Relaxed structures from a DFT study of one Sc atom on free-standing graphene with a six-atom hole (one ring) whose 6 rim atoms each carry one H

They can include metastable forms and reference structures, such as a clean host or a free molecule. Learned potentials proposed many of the starting structures, and made any amorphous part.

A slab (C66H6Sc, net moment 1 μB), relaxed in r2SCAN+rVV10:
73
Lattice="14.7285 0 0 -7.3642 12.7552 0 0 0 14" pbc="T T F"
H 7.3 10.879 5.848
H -5.726 11.864 5.857
C 8.591 9.199 6.277
C -4.915 9.904 6.277
C 8.581 7.782 6.424
C -3.682 9.204 6.422
C 7.349 9.922 6.361
C -4.918 11.341 6.362
C 3.686 0.726 6.53
C 9.808 5.67 6.541
C -2.467 7.086 6.539
C 7.355 7.09 6.502
C 9.81 7.081 6.47
C -3.69 7.79 6.468
C 6.113 7.808 6.52
C -1.247 9.215 6.55
C 6.111 9.207 6.469
C -2.47 9.92 6.497
C 4.876 9.916 6.525
C -2.471 11.355 6.515
C -3.681 12.055 6.468
C 6.134 0.718 6.575
C 8.576 0.717 6.604
C 11.033 0.727 6.633
H 1.567 0.898 6.59
C 2.494 1.448 6.576
C 4.913 1.43 6.566
C 7.36 1.426 6.595
C 9.801 1.427 6.619
C 2.455 2.829 6.615
C 4.903 2.845 6.592
C 7.357 2.846 6.596
C 9.805 2.841 6.612
C 11.03 3.55 6.62
C 1.202 3.553 6.644
C 3.678 3.551 6.606
C 6.131 3.558 6.595
C 8.577 3.552 6.594
C -1.242 4.968 6.621
C 1.211 4.969 6.627
C 3.672 4.969 6.61
C 6.126 4.968 6.587
C 8.579 4.967 6.563
C 11.034 4.967 6.583
C -2.471 5.673 6.583
C -0.016 5.673 6.616
C 2.438 5.676 6.613
C 4.892 5.676 6.593
C 7.354 5.678 6.556
C -0.017 7.092 6.594
C 2.432 7.085 6.6
C 4.886 7.093 6.573
C -1.244 7.798 6.56
C 1.204 7.796 6.596
C 3.658 7.792 6.579
C 1.2 9.214 6.59
C 3.652 9.206 6.563
C -0.018 9.923 6.579
C 2.431 9.922 6.585
C -0.015 11.347 6.583
C 2.432 11.336 6.594
C 4.845 11.312 6.564
H 5.785 11.839 6.575
C 1.208 12.05 6.598
C 3.67 12.033 6.601
C -1.238 12.06 6.566
H 13.142 0.908 6.689
C 12.211 1.447 6.664
H -0.011 1.816 6.699
C 12.249 2.836 6.653
C -0.011 2.892 6.672
C -1.233 3.555 6.656
Sc 8.569 10.639 8.152

A slab (C66H6Sc, net moment 1 μB), relaxed in r2SCAN+rVV10:
73
Lattice="14.7285 0 0 -7.3642 12.7552 0 0 0 14" pbc="T T F"
H 5.793 11.77 5.847
H 13.159 0.985 5.857
C 11.056 0.706 6.281
C 3.692 12.05 6.279
C 9.834 1.424 6.429
C 12.302 1.422 6.365
C 2.47 11.333 6.428
C 4.94 11.335 6.362
C 8.613 0.71 6.479
C 9.848 2.831 6.509
C 12.303 2.85 6.477
C 11.092 3.548 6.528
C -1.192 3.565 6.542
C 3.728 9.208 6.526
C 6.171 9.19 6.54
C 2.485 9.925 6.507
C 4.94 9.906 6.474
C 1.249 12.046 6.479
C 6.17 0.706 6.608
C 7.392 1.417 6.557
H 0.017 1.816 6.598
C 4.943 2.833 6.643
C 7.397 2.832 6.579
C 0.03 2.894 6.589
C 6.173 3.541 6.616
C 8.626 3.538 6.567
C 1.244 3.551 6.636
C -1.196 4.98 6.582
C 1.258 4.971 6.624
C 3.718 4.959 6.633
C 6.171 4.951 6.617
C 8.624 4.956 6.601
C 11.085 4.967 6.585
C -2.423 5.681 6.594
C 0.035 5.679 6.609
C 2.489 5.675 6.627
C 4.941 5.659 6.618
C 7.402 5.657 6.612
C 9.856 5.67 6.606
C -2.423 7.097 6.617
C 0.038 7.099 6.611
C 2.492 7.085 6.605
C 4.941 7.074 6.594
C 7.399 7.077 6.609
C 9.853 7.081 6.627
C -3.645 7.796 6.632
C -1.192 7.804 6.615
C 1.261 7.799 6.599
C 3.722 7.789 6.584
C 6.168 7.776 6.581
C 8.623 7.784 6.623
C -1.19 9.214 6.615
C 1.262 9.217 6.566
C 8.608 9.205 6.633
C -2.42 9.922 6.642
C 0.034 9.923 6.578
C 7.396 9.862 6.585
H 7.383 10.94 6.59
C 0.029 11.339 6.556
C -1.193 12.049 6.607
C 3.717 0.719 6.698
C 2.533 1.447 6.716
C 4.945 1.418 6.653
C 2.498 2.827 6.675
C 3.72 3.544 6.653
C -3.643 9.212 6.651
C -4.865 9.928 6.673
C -4.83 11.308 6.716
C -2.419 11.337 6.652
C -3.646 12.036 6.698
H 1.601 0.909 6.753
H -5.763 11.845 6.755
Sc 4.956 12.749 8.153

A slab (C66H6Sc, net moment 1 μB), relaxed in r2SCAN+rVV10:
73
Lattice="14.7285 0 0 -7.3642 12.7552 0 0 0 14" pbc="T T F"
Sc -1.212 2.097 5.849
C 8.59 9.182 7.347
C 7.368 9.844 7.333
C -4.892 9.9 7.347
H 7.367 10.92 7.306
C -4.854 11.289 7.331
H -5.785 11.829 7.303
C 3.687 0.703 7.392
C 6.148 0.687 7.398
C 8.595 0.677 7.433
H 1.572 0.897 7.42
C 2.512 1.424 7.431
C 4.925 1.401 7.401
C 7.372 1.39 7.415
C 4.925 2.815 7.413
C 7.374 2.813 7.42
C 3.705 3.53 7.437
C 6.157 3.522 7.41
C 3.698 4.945 7.425
C 6.153 4.941 7.407
C 8.6 4.938 7.444
C 2.47 5.643 7.432
C 7.374 5.644 7.411
C 4.924 5.652 7.405
C 2.464 7.06 7.414
C 4.919 7.061 7.393
C 7.372 7.063 7.389
C 9.828 7.064 7.423
C -3.677 7.769 7.423
C -1.222 7.769 7.444
C 1.231 7.769 7.42
C 3.685 7.767 7.397
C 6.146 7.767 7.379
C 8.599 7.769 7.384
C -3.673 9.187 7.383
C -1.22 9.184 7.41
C 1.226 9.178 7.41
C 3.678 9.185 7.4
C 6.155 9.184 7.361
C -2.449 9.895 7.389
C 0 9.89 7.407
C 2.454 9.891 7.413
C 4.901 9.907 7.391
C -2.445 11.31 7.379
C -0.003 11.311 7.405
C 2.443 11.307 7.437
C 4.863 11.287 7.429
H 5.79 11.837 7.416
C -3.676 12.009 7.362
C -1.22 12.019 7.393
C 1.223 12.018 7.425
C 11.038 0.681 7.532
C 9.828 1.381 7.485
C 2.481 2.821 7.473
C 9.827 2.816 7.505
C 1.246 3.529 7.533
C 8.603 3.521 7.452
C 1.244 4.928 7.485
C 11.046 4.947 7.538
C 0.002 5.646 7.505
C 9.824 5.65 7.467
C -2.453 5.655 7.537
C -2.451 7.066 7.466
C 0.003 7.058 7.451
C 3.67 12.01 7.473
C 12.275 1.395 7.638
C 0.008 2.814 7.64
C 11.039 3.532 7.582
C -1.224 4.954 7.582
C 12.271 2.832 7.725
C -1.234 3.537 7.727
H 13.083 0.872 8.141
H 0.056 1.856 8.151
